Relaxed point defects in Ag4HgGe2S7 (Cc)

Each is one defect in a periodic cell, named by the atoms that it adds and removes. Nearby atoms may have rearranged, and its site needn't be the most stable one. Unless it was free, the lattice is the bulk crystal's, which may come from another functional.

One Ag vacancy (Ag23Ge12Hg6S42), relaxed in r2SCAN:
83
Lattice="-0.5418 0 10.571 8.8105 -10.2268 0.0219 16.5375 0 21.1857" pbc="T T T"
Ge 2.337 -1.162 2.105
S 5.428 -4.365 2.532
Ag 9.742 -8.309 3.603
S 7.428 -8.757 4.522
Ag 4.629 -5.624 4.664
Ag 3.484 -2.151 5.987
S 6.494 -5.595 6.368
S 1.517 -0.863 6.935
Hg 7.215 -7.996 7.14
Ge 10.903 -9.015 7.416
S 5.166 -2.449 7.883
Ge 5.739 -4.579 8.197
S 9.256 -7.957 8.533
S 12.591 -8.988 8.978
Ag 9.779 -5.323 9.166
S 7.273 -4.862 9.779
Ag 4.35 -1.056 9.979
Ag 8.421 -9.416 10.543
Ag 8.192 -2.615 10.521
S 2.346 -2.298 10.882
S 11.149 -5.983 11.101
S 6.248 -1.205 11.673
S 10.292 -9.302 12.199
S 10.09 -2.591 12.209
Hg 6.957 -5.643 12.309
Hg 15.62 -8.968 12.517
Ge 10.598 -4.666 12.732
S 13.547 -7.704 13.006
Ge 14.217 -5.656 13.483
Ge 5.436 -2.231 13.469
S 17.751 -9.075 13.845
S 8.919 -5.641 13.878
Ag 9.22 -1.471 14.246
S 12.365 -4.54 14.277
S 3.556 -1.184 14.252
Ag 12.922 -8.957 15.149
S 15.722 -5.398 15.098
S 6.912 -2.019 15.114
Ag 12.947 -2.177 15.286
Ag 16.787 -7.591 15.8
Ag 7.931 -4.237 15.821
S 10.823 -7.96 16.129
S 10.841 -1.133 16.166
Ag 20.537 -8.984 16.484
Ag 11.685 -5.612 16.511
S 14.76 -8.958 16.91
S 14.836 -2.154 16.954
S 18.625 -7.686 17.549
S 9.776 -4.282 17.561
Hg 6.646 -1.107 17.626
Hg 15.457 -4.598 17.652
Ge 10.32 -2.196 18.002
S 22.204 -9.291 18.405
S 13.389 -5.86 18.407
Ge 13.934 -8.005 18.754
Ge 14.003 -1.178 18.769
S 8.669 -1.174 19.127
S 17.478 -4.593 19.151
S 12.113 -2.277 19.522
Ag 17.707 -8.756 19.6
S 15.382 -8.287 20.401
S 15.463 -1.326 20.426
Ag 21.468 -8.028 20.562
Ag 12.443 -4.721 20.558
Ag 16.434 -6.085 21.069
S 19.388 -9.118 21.457
Ag 11.472 -1.254 21.798
Ag 20.246 -4.67 21.852
S 23.362 -8.073 22.228
S 14.442 -4.658 22.202
S 18.29 -5.962 22.808
Hg 15.199 -2.306 22.914
Ge 18.842 -8.038 23.275
S 13.154 -0.948 23.697
Ge 22.536 -9.047 24.047
S 17.213 -2.203 24.409
S 20.631 -7.97 24.792
Ag 17.515 -4.813 24.873
Ag 16.271 -0.708 26.324
S 19.124 -4.506 26.786
Ge 18.598 -5.607 28.599
S 20.378 -5.655 30.138
Ag 17.236 -1.969 30.197
